Relaxed point defects in TiSi17N24 (Pm)

Each is one defect in a periodic cell, named by the atoms that it adds and removes. Nearby atoms may have rearranged, and its site needn't be the most stable one. Unless it was free, the lattice is the bulk crystal's, which may come from another functional.

Si in place of one N atom (N71Si52Ti3, charge +5), loosely relaxed in r2SCAN:
126
Lattice="3.7941 -8.7861 -6.6121 -7.6283 -8.7861 -0.0231 -3.8342 8.7861 -6.6352" pbc="T T T"
N -2.45 -2.952 -13.075
Si -2.396 -4.408 -12.133
Si -2.467 -1.519 -12.109
Si -5.242 -7.585 -11.855
Si -5.265 -4.166 -11.868
N -6.236 -8.826 -11.339
N -1.101 1.755 -11.179
N -3.821 -4.419 -11.065
N -1.033 -4.395 -11.081
N -1.103 -1.593 -11.068
N -3.846 -1.485 -11.066
N -3.829 -7.281 -11.046
Si -0.236 -2.969 -10.553
Ti -0.323 0.008 -10.521
Si -8.786 -5.79 -10.006
Si -3.637 1.415 -9.355
Si -3.612 -10.24 -9.337
Si -3.619 -7.31 -9.296
Si -3.632 -4.398 -9.308
Si -3.614 -1.491 -9.345
N -2.639 2.939 -8.988
N -7.661 -2.989 -8.881
N -2.731 0 -8.924
N -2.805 -11.697 -8.826
N -2.775 -8.767 -8.85
N -7.715 -5.862 -8.751
N -2.825 -5.849 -8.809
N -0.01 -5.843 -8.827
N -2.819 -2.948 -8.831
N -0.025 -2.923 -8.845
N -7.626 -8.76 -8.713
N 0.037 -8.784 -8.685
N -5.235 -7.306 -8.652
N -5.255 -4.406 -8.689
N -7.58 -0.016 -8.72
N -5.188 -13.158 -8.649
N -5.199 -10.227 -8.622
N -5.187 -1.47 -8.61
N -5.147 1.469 -8.574
Si 1.61 -5.848 -8.29
Si -6.048 -11.692 -8.234
Si -6.053 -5.852 -8.171
Si -6.054 -2.934 -8.185
Si -6.038 2.924 -8.19
Si -6.003 -8.777 -8.113
Si -5.985 -0.013 -8.101
Si -1.384 -11.673 -7.852
Si -1.396 -8.773 -7.762
Si -1.406 -5.845 -7.804
Si -9.042 -2.95 -7.812
Si -1.408 -2.932 -7.804
Si -9.024 -0.05 -7.82
Si -1.428 -0.018 -7.729
Si -1.38 2.921 -7.56
N -1.365 -13.16 -6.893
N -9.086 -1.5 -6.864
N -9.031 1.458 -6.894
N -1.432 -10.252 -6.847
N -1.382 -7.29 -6.836
N -9.127 -4.379 -6.797
N -1.379 -4.396 -6.846
N -1.469 -1.486 -6.836
N -1.524 1.439 -6.768
N -6.259 -11.695 -6.502
N -6.282 -5.84 -6.465
N -6.273 -2.944 -6.475
N -6.25 2.936 -6.474
N -6.16 -8.768 -6.388
N 1.497 -8.795 -6.367
N 1.63 -5.819 -6.45
N -6.156 0.004 -6.374
Si -4.144 -14.578 -5.773
Si -6.269 -10.257 -5.505
Si -6.272 -7.278 -5.49
Si 1.251 -7.348 -5.52
Si -6.239 -4.386 -5.496
Si 1.235 -4.294 -5.536
Si -6.266 -1.506 -5.496
Si -6.211 1.506 -5.509
Si -1.59 -10.208 -5.131
Si -1.636 -7.291 -5.127
Si -1.644 -4.392 -5.131
Si -9.219 -1.545 -5.133
Si -1.596 -1.492 -5.102
Si -9.215 -4.399 -5.05
Si -1.601 1.447 -5.023
N -2.437 -11.712 -4.683
N -2.385 -8.765 -4.692
N -2.44 -5.845 -4.663
N -2.428 -2.945 -4.651
N -10.058 -2.951 -4.624
N -2.366 -0.03 -4.63
N -2.408 2.924 -4.575
N -4.855 -13.259 -4.537
N -4.901 -10.432 -4.489
N -4.914 -7.175 -4.462
N -4.833 -4.395 -4.478
N -4.914 -1.621 -4.465
N -4.898 1.616 -4.453
N -7.627 -7.308 -4.426
N -0.029 -7.287 -4.428
N -7.605 -4.391 -4.434
N -0.029 -4.416 -4.435
N -7.645 -1.46 -4.447
N -0.001 -1.499 -4.431
Si -4.006 -11.749 -3.952
Si -4.03 -5.817 -3.97
Si -4.022 -2.971 -3.966
Ti -4.12 -8.79 -3.937
Ti -4.107 -0.017 -3.926
Si -4.023 2.967 -3.94
Si -7.369 -7.321 -2.726
Si -7.378 -4.373 -2.725
Si 0.179 -4.34 -2.718
Si 0.234 -1.471 -2.72
N -6.538 -8.798 -2.274
N -3.779 -5.864 -2.253
N -6.594 -5.847 -2.165
N -3.783 -2.934 -2.248
N 1.05 -2.949 -2.23
N -1.344 -4.412 -1.973
N -1.327 -1.473 -1.961
N -1.323 1.458 -1.964
Si -2.198 -2.928 -1.551
Si -2.151 -0.014 -1.511
Si -5.141 -5.852 -1.218

Si in place of one N atom (N71Si52Ti3, charge -1), loosely relaxed in r2SCAN:
126
Lattice="3.7941 -8.7861 -6.6121 -7.6283 -8.7861 -0.0231 -3.8342 8.7861 -6.6352" pbc="T T T"
N -2.475 -2.943 -13.083
Si -6.874 -8.784 -12.149
Si -2.44 -4.393 -12.109
Si -2.53 -1.522 -12.087
Si -5.436 -7.185 -11.787
Si -5.419 -4.325 -11.769
N -6.277 -5.731 -11.298
N -3.827 -4.368 -11.065
N -1.042 -4.425 -11.082
N -3.859 -7.285 -11.038
N -1.272 -1.712 -10.964
N -3.901 -1.459 -11.044
N -1.274 1.706 -10.974
Si -7.871 -5.804 -10.599
Si -0.242 -2.99 -10.564
Ti -0.695 -0.002 -10.337
Si -3.622 -10.253 -9.334
Si -3.62 -7.314 -9.334
Si -3.623 -4.398 -9.339
Si -3.628 -1.482 -9.333
Si -3.629 1.475 -9.332
N -2.768 -8.782 -8.868
N -7.65 -5.879 -8.872
N -7.605 -2.999 -8.917
N -2.813 -11.711 -8.827
N -2.813 -5.853 -8.825
N -0.017 -5.858 -8.846
N -2.837 -2.942 -8.798
N -0.023 -2.946 -8.837
N -2.771 -0.005 -8.849
N -2.833 2.929 -8.797
N 0.036 -8.769 -8.679
N -7.619 0 -8.674
N -5.206 -13.178 -8.624
N -5.196 -10.247 -8.59
N -7.615 -8.805 -8.62
N -5.196 -7.335 -8.594
N -5.206 -4.41 -8.633
N -5.198 -1.462 -8.589
N -5.199 1.459 -8.589
Si -6.057 -11.717 -8.183
Si -6.058 -5.865 -8.191
Si 1.579 -5.854 -8.161
Si -6.038 -2.944 -8.19
Si -6.035 2.943 -8.184
Si -6.006 -8.791 -8.087
Si -6.02 -0.001 -8.096
Si -8.965 -2.993 -7.855
Si -1.402 -11.683 -7.81
Si -1.407 -8.768 -7.759
Si -1.407 -5.848 -7.801
Si -1.415 -2.941 -7.795
Si -1.408 2.899 -7.8
Si -1.428 -0.019 -7.684
Si -9.054 0 -7.639
N -1.401 -13.127 -6.865
N -9.033 -4.443 -6.875
N -8.831 -1.607 -6.894
N -8.831 1.609 -6.897
N -1.457 -10.235 -6.843
N -1.462 -7.298 -6.84
N -1.432 -4.394 -6.842
N -1.473 -1.504 -6.804
N -1.468 1.464 -6.805
N -6.269 -11.72 -6.462
N -6.259 -5.853 -6.466
N -6.238 -2.956 -6.47
N -6.23 2.951 -6.464
N -6.143 -8.785 -6.352
N 1.339 -5.834 -6.447
N -6.149 -0.002 -6.363
N 1.416 -8.783 -6.322
Si -6.268 -10.288 -5.476
Si -6.266 -7.282 -5.478
Si 1.298 -7.259 -5.454
Si -6.242 -4.398 -5.505
Si 1.382 -4.387 -5.473
Si -6.296 -1.509 -5.497
Si -6.292 1.503 -5.494
Si -9.231 -1.598 -5.173
Si -1.637 -10.219 -5.116
Si -1.64 -7.307 -5.112
Si -9.216 -4.458 -5.141
Si -1.584 -4.396 -5.108
Si -1.589 -1.498 -5.074
Si -1.589 1.449 -5.076
N -2.439 -11.677 -4.686
N -2.44 -8.764 -4.69
N -2.437 -5.837 -4.676
N -10.072 -3.051 -4.676
N -2.372 -0.024 -4.663
N -2.423 -2.95 -4.629
N -2.425 2.89 -4.629
N -4.839 -13.159 -4.493
N -4.915 -10.4 -4.45
N -4.914 -7.148 -4.451
N -4.833 -4.382 -4.489
N -4.921 -1.617 -4.471
N -4.919 1.596 -4.462
N -7.631 -7.319 -4.417
N -0.071 -7.31 -4.407
N -7.619 -4.413 -4.448
N 0.007 -4.395 -4.416
N -7.654 -1.496 -4.426
N -0.004 -1.486 -4.393
Si -4.015 -11.752 -3.982
Si -4.016 -5.797 -3.975
Si -4.028 -2.964 -3.958
Si -4.027 2.947 -3.954
Ti -4.158 -8.776 -3.862
Ti -4.113 -0.011 -3.925
Si -7.376 -7.315 -2.696
Si -7.409 -4.391 -2.72
Si 0.224 -4.389 -2.688
Si 0.254 -1.467 -2.672
N -6.509 -8.783 -2.258
N -3.768 -5.781 -2.278
N -6.585 -5.838 -2.201
N -3.807 -2.895 -2.242
N 1.047 -2.942 -2.174
N -1.366 -4.377 -1.994
N -1.336 -1.451 -1.941
N -1.337 1.465 -1.938
Si -2.211 -2.919 -1.552
Si -2.158 0.006 -1.444
Si -5.134 -5.792 -1.224

Si in place of one N atom (N71Si52Ti3, charge +2, atomic moments summing to 0.6 μB), loosely relaxed in r2SCAN:
126
Lattice="3.7941 -8.7861 -6.6121 -7.6283 -8.7861 -0.0231 -3.8342 8.7861 -6.6352" pbc="T T T"
Si -2.465 -1.536 -12.109
Si -5.828 -4.386 -11.984
Si -5.509 -7.267 -11.803
N -6.439 -5.866 -11.378
N -6.188 -8.739 -11.307
N -0.885 -4.382 -11.162
N -3.849 -6.9 -11.053
N -3.854 -1.65 -11.05
N -1.115 -1.624 -11.064
Si -3.82 -4.996 -11.014
N -1.172 1.59 -11.041
Si -0.179 -2.94 -10.55
Si -7.975 -5.825 -10.533
Ti -0.323 0.001 -10.535
Si -3.639 -10.22 -9.327
Si -3.636 -1.509 -9.309
Si -3.605 1.443 -9.349
Si -3.625 -7.275 -9.207
N -2.831 -11.686 -8.872
Si -3.665 -4.409 -8.906
N -2.786 -0.034 -8.864
N -2.789 -8.752 -8.845
N -7.693 -5.846 -8.842
N 0.001 -5.845 -8.829
N -7.685 -2.929 -8.844
N -0.008 -2.932 -8.837
N -2.836 2.922 -8.825
N -7.627 -8.774 -8.712
N 0.019 -8.79 -8.688
N -2.83 -2.931 -8.695
N -7.619 -0.002 -8.708
N -5.209 1.424 -8.699
N -5.2 -13.173 -8.614
N -5.205 -10.233 -8.593
N -5.239 -7.3 -8.605
N -2.822 -5.885 -8.576
N -5.223 -1.477 -8.59
N -5.288 -4.378 -8.412
Si -6.039 -11.714 -8.175
Si -6.031 -8.785 -8.102
Si -6.13 -5.859 -8.12
Si 1.602 -5.854 -8.15
Si -6.121 -2.899 -8.12
Si -6.017 0.002 -8.131
Si -1.419 -11.682 -7.882
Si -9.077 -2.93 -7.798
Si -1.36 -2.925 -7.757
Si -9.051 -0.005 -7.784
Si -1.458 2.935 -7.77
Si -1.398 -8.779 -7.739
Si -1.319 -5.866 -7.717
Si -1.43 -0.004 -7.744
N -1.546 -13.169 -6.977
N -1.447 -10.279 -6.855
N -9.06 1.504 -6.887
N -1.372 -7.333 -6.797
N -9.112 -4.389 -6.849
N -1.376 -4.387 -6.815
N -9.104 -1.466 -6.849
N -1.418 -1.468 -6.819
N -1.488 1.474 -6.831
N -6.052 2.897 -6.609
N -6.256 -11.727 -6.462
N -6.172 5.858 -6.541
N -6.176 -8.786 -6.379
N -6.338 -5.859 -6.423
N 1.373 -5.854 -6.435
N -6.343 -2.897 -6.418
N -6.168 0.032 -6.374
N 1.465 -8.815 -6.348
Si -5.923 4.375 -5.733
Si -6.175 1.544 -5.556
Si -6.294 -10.284 -5.496
Si -6.295 -7.301 -5.475
Si 1.334 -7.307 -5.479
Si -6.274 -4.381 -5.494
Si 1.363 -4.394 -5.483
Si -6.282 -1.463 -5.47
Si -1.606 -10.289 -5.127
Si -1.59 -7.332 -5.083
Si -9.221 -4.381 -5.117
Si -1.585 -4.395 -5.091
Si -1.599 -1.477 -5.098
Si -9.215 -1.441 -5.127
Si -1.595 1.468 -5.103
N -2.537 -11.71 -4.701
N -2.369 -8.817 -4.687
N -2.422 -5.86 -4.656
N -2.431 -2.939 -4.659
N -2.391 -0.002 -4.683
N -10.011 -2.898 -4.635
N -2.393 2.929 -4.617
N -4.906 -7.182 -4.494
N -4.834 -4.389 -4.526
N -4.909 -1.597 -4.475
N -4.881 -13.171 -4.448
N -4.95 -10.38 -4.444
N -7.653 -7.34 -4.43
N -0.01 -7.347 -4.417
N -7.636 -4.366 -4.441
N 0.006 -4.405 -4.427
N -0.02 -1.485 -4.416
N -7.643 -1.334 -4.426
N -4.927 1.645 -4.418
Si -4.033 -5.816 -4.01
Si -4.03 -2.967 -3.998
Si -4.104 -11.738 -3.91
Ti -4.108 -8.786 -3.935
Ti -4.104 0.005 -3.924
Si -3.97 2.964 -3.93
Si -7.426 -7.327 -2.725
Si -7.424 -4.381 -2.733
Si 0.219 -4.394 -2.717
Si 0.219 -1.467 -2.708
N -6.621 -5.858 -2.258
N -3.817 -5.85 -2.286
N -3.821 -2.934 -2.276
N -6.574 -8.783 -2.244
N 1.004 -2.934 -2.185
N -1.393 -4.387 -2.081
N -1.37 -1.447 -2.014
N -1.359 1.459 -1.945
Si -2.197 -5.877 -1.692
Si -2.215 -2.918 -1.638
Si -2.171 -0.006 -1.474
Si -5.21 -5.866 -1.28

Si in place of one N atom (N71Si52Ti3, charge +4, atomic moments summing to 0.5 μB), loosely relaxed in r2SCAN:
126
Lattice="3.7941 -8.7861 -6.6121 -7.6283 -8.7861 -0.0231 -3.8342 8.7861 -6.6352" pbc="T T T"
N -2.446 -2.948 -13.075
Si -2.415 -4.402 -12.122
Si -2.467 -1.518 -12.107
Si -5.342 -7.359 -11.799
Si -5.344 -4.364 -11.812
N -6.225 -8.761 -11.338
N -1.097 1.758 -11.2
N -3.814 -4.41 -11.061
N -1.027 -4.386 -11.089
N -1.095 -1.582 -11.074
N -3.84 -1.491 -11.061
N -3.828 -7.297 -11.045
Si -0.23 -2.959 -10.561
Ti -0.304 0.022 -10.536
Si -8.77 -5.792 -10.024
Si -3.635 1.414 -9.351
Si -3.605 -10.244 -9.335
Si -3.612 -7.314 -9.313
Si -3.624 -4.401 -9.323
Si -3.612 -1.494 -9.344
N -2.63 2.941 -8.995
N -7.662 -2.987 -8.882
N -2.736 -0.001 -8.912
N -2.801 -11.704 -8.824
N -2.771 -8.772 -8.845
N -7.71 -5.86 -8.757
N -2.823 -5.853 -8.804
N -0.015 -5.846 -8.833
N -2.816 -2.949 -8.823
N -0.023 -2.923 -8.847
N -7.623 -8.757 -8.715
N 0.036 -8.789 -8.684
N -5.246 -4.407 -8.683
N -7.58 -0.007 -8.712
N -5.188 -13.163 -8.649
N -5.196 -10.23 -8.62
N -5.226 -7.308 -8.646
N -5.187 -1.471 -8.611
N -5.147 1.472 -8.571
Si 1.602 -5.848 -8.284
Si -6.046 -11.695 -8.235
Si -6.046 -5.853 -8.176
Si -6.053 -2.936 -8.189
Si -6.045 2.925 -8.184
Si -6.002 -8.778 -8.117
Si -5.985 -0.011 -8.098
Si -1.385 -11.702 -7.826
Si -1.396 -8.788 -7.755
Si -1.408 -5.853 -7.803
Si -9.039 -2.933 -7.809
Si -1.405 -2.935 -7.803
Si -9.021 -0.018 -7.795
Si -1.422 -0.016 -7.732
Si -1.375 2.93 -7.568
N -1.388 -13.182 -6.88
N -9.084 -1.481 -6.861
N -9.052 1.481 -6.886
N -1.43 -10.268 -6.842
N -1.383 -7.302 -6.832
N -9.127 -4.369 -6.802
N -1.379 -4.4 -6.843
N -1.462 -1.485 -6.834
N -1.524 1.446 -6.773
N -6.262 -11.699 -6.502
N -6.284 -5.841 -6.468
N 1.572 -5.823 -6.456
N -6.271 -2.943 -6.477
N -6.254 2.938 -6.469
N -6.16 -8.774 -6.39
N 1.491 -8.795 -6.369
N -6.147 0.002 -6.373
Si -4.122 -14.586 -5.814
Si -6.263 -10.263 -5.505
Si -6.269 -7.282 -5.493
Si 1.245 -7.343 -5.527
Si -6.239 -4.386 -5.5
Si 1.235 -4.306 -5.542
Si -6.268 -1.503 -5.494
Si -6.234 1.503 -5.5
Si -1.588 -10.268 -5.125
Si -1.635 -7.315 -5.122
Si -9.217 -4.375 -5.055
Si -1.64 -4.399 -5.127
Si -9.216 -1.484 -5.129
Si -1.593 -1.49 -5.1
Si -1.601 1.457 -5.029
N -2.428 -11.767 -4.682
N -2.377 -8.799 -4.689
N -2.435 -5.858 -4.662
N -4.85 -13.265 -4.552
N -10.05 -2.918 -4.628
N -2.425 -2.948 -4.647
N -2.365 -0.025 -4.634
N -2.406 2.939 -4.582
N -4.894 -10.441 -4.491
N -4.902 -7.185 -4.475
N -4.827 -4.399 -4.487
N -4.911 -1.624 -4.466
N -4.895 1.618 -4.462
N -7.627 -7.311 -4.433
N -0.027 -7.295 -4.423
N -7.607 -4.382 -4.44
N -0.026 -4.413 -4.432
N -7.639 -1.455 -4.442
N 0.003 -1.496 -4.429
Si -3.992 -11.763 -3.961
Si -4.027 -5.823 -3.97
Si -4.022 -2.975 -3.959
Ti -4.111 -8.801 -3.932
Ti -4.11 -0.013 -3.928
Si -4.026 2.973 -3.948
Si -7.367 -7.316 -2.731
Si -7.377 -4.376 -2.731
Si 0.182 -4.338 -2.716
Si 0.238 -1.463 -2.716
N -6.534 -8.791 -2.271
N -3.783 -5.863 -2.255
N -6.584 -5.845 -2.211
N -3.786 -2.944 -2.24
N 1.049 -2.943 -2.226
N -1.342 -4.413 -1.971
N -1.327 -1.472 -1.963
N -1.324 1.461 -1.965
Si -2.199 -2.929 -1.548
Si -2.152 -0.013 -1.51
Si -5.157 -5.851 -1.224

Si in place of one N atom (N71Si52Ti3, charge -2, atomic moments summing to 0.8 μB), loosely relaxed in r2SCAN:
126
Lattice="3.7941 -8.7861 -6.6121 -7.6283 -8.7861 -0.0231 -3.8342 8.7861 -6.6352" pbc="T T T"
N -2.484 -2.941 -13.089
Si -6.868 -8.783 -12.224
Si -2.428 -4.386 -12.109
Si -2.523 -1.519 -12.074
Si -5.43 -7.192 -11.79
Si -5.41 -4.32 -11.768
N -6.258 -5.723 -11.289
N -3.816 -4.362 -11.066
N -1.028 -4.44 -11.089
N -3.849 -7.277 -11.033
N -1.28 -1.769 -10.976
N -3.911 -1.455 -11.044
N -1.282 1.763 -10.991
Si -7.859 -5.795 -10.607
Si -0.23 -2.999 -10.569
Ti -0.77 0.001 -10.387
Si -3.625 -10.25 -9.333
Si -3.622 -7.314 -9.332
Si -3.621 -4.397 -9.339
Si -3.629 -1.477 -9.337
Si -3.632 1.468 -9.336
N -2.764 -8.781 -8.87
N -7.652 -5.871 -8.874
N -7.6 -3.005 -8.922
N -2.812 -11.708 -8.827
N -2.812 -5.852 -8.822
N -0.015 -5.866 -8.846
N -0.024 -2.962 -8.837
N -2.844 -2.941 -8.792
N -2.774 -0.006 -8.846
N -2.843 2.925 -8.793
N 0.039 -8.768 -8.675
N -5.203 -13.178 -8.623
N -5.198 -10.247 -8.594
N -7.631 -8.811 -8.61
N -5.199 -7.337 -8.598
N -5.205 -4.411 -8.636
N -5.205 -1.458 -8.59
N -7.654 0.001 -8.62
N -5.207 1.455 -8.59
Si -6.06 -11.715 -8.185
Si -6.061 -5.869 -8.197
Si 1.581 -5.855 -8.16
Si -6.037 -2.943 -8.193
Si -6.034 2.942 -8.183
Si -6.035 -8.792 -8.104
Si -6.04 -0.002 -8.089
Si -8.959 -3.007 -7.857
Si -1.402 -11.672 -7.807
Si -1.405 -8.763 -7.758
Si -1.404 -5.849 -7.799
Si -1.416 -2.94 -7.798
Si -1.411 2.888 -7.804
Si -1.417 -0.024 -7.693
Si -9.127 0 -7.548
N -1.4 -13.112 -6.866
N -9.034 -4.458 -6.878
N -8.809 -1.65 -6.885
N -8.808 1.652 -6.888
N -1.464 -10.225 -6.84
N -1.47 -7.298 -6.836
N -1.434 -4.395 -6.843
N -1.488 -1.511 -6.802
N -1.483 1.46 -6.805
N -6.265 -11.718 -6.463
N -6.252 -5.856 -6.47
N 1.325 -5.833 -6.454
N -6.225 -2.959 -6.471
N -6.215 2.954 -6.463
N -6.131 -8.785 -6.355
N -6.138 -0.003 -6.354
N 1.416 -8.783 -6.323
Si -6.259 -10.284 -5.478
Si -6.258 -7.287 -5.481
Si -6.238 -4.401 -5.508
Si 1.388 -4.39 -5.476
Si -6.296 -1.511 -5.496
Si -6.289 1.505 -5.491
Si 1.302 -7.259 -5.442
Si -9.229 -1.588 -5.177
Si -1.646 -10.206 -5.109
Si -1.651 -7.313 -5.106
Si -9.21 -4.46 -5.143
Si -1.58 -4.399 -5.109
Si -1.588 -1.502 -5.077
Si -1.586 1.445 -5.08
N -2.435 -11.673 -4.687
N -2.464 -8.761 -4.672
N -2.44 -5.836 -4.678
N -10.054 -3.057 -4.665
N -2.368 -0.028 -4.659
N -2.42 -2.955 -4.624
N -2.416 2.885 -4.622
N -4.829 -13.147 -4.503
N -7.612 -4.417 -4.451
N -4.831 -4.379 -4.491
N -4.916 -1.62 -4.473
N -4.911 1.59 -4.463
N -4.916 -10.397 -4.443
N -7.629 -7.318 -4.424
N -0.082 -7.311 -4.408
N -4.917 -7.141 -4.443
N 0.012 -4.398 -4.418
N -7.646 -1.502 -4.422
N -0.002 -1.491 -4.399
Si -4.011 -11.746 -3.986
Si -4.016 -5.794 -3.975
Si -4.025 -2.964 -3.958
Si -4.019 2.939 -3.955
Ti -4.109 -0.015 -3.923
Ti -4.188 -8.772 -3.803
Si -7.368 -7.316 -2.703
Si -7.407 -4.389 -2.722
Si 0.225 -4.392 -2.689
Si 0.262 -1.467 -2.679
N -6.492 -8.784 -2.292
N -3.764 -5.767 -2.28
N -6.581 -5.833 -2.203
N -3.807 -2.887 -2.243
N 1.05 -2.947 -2.177
N -1.366 -4.376 -1.997
N -1.331 -1.451 -1.945
N -1.33 1.466 -1.94
Si -2.21 -2.917 -1.551
Si -2.151 0.007 -1.44
Si -5.128 -5.778 -1.223
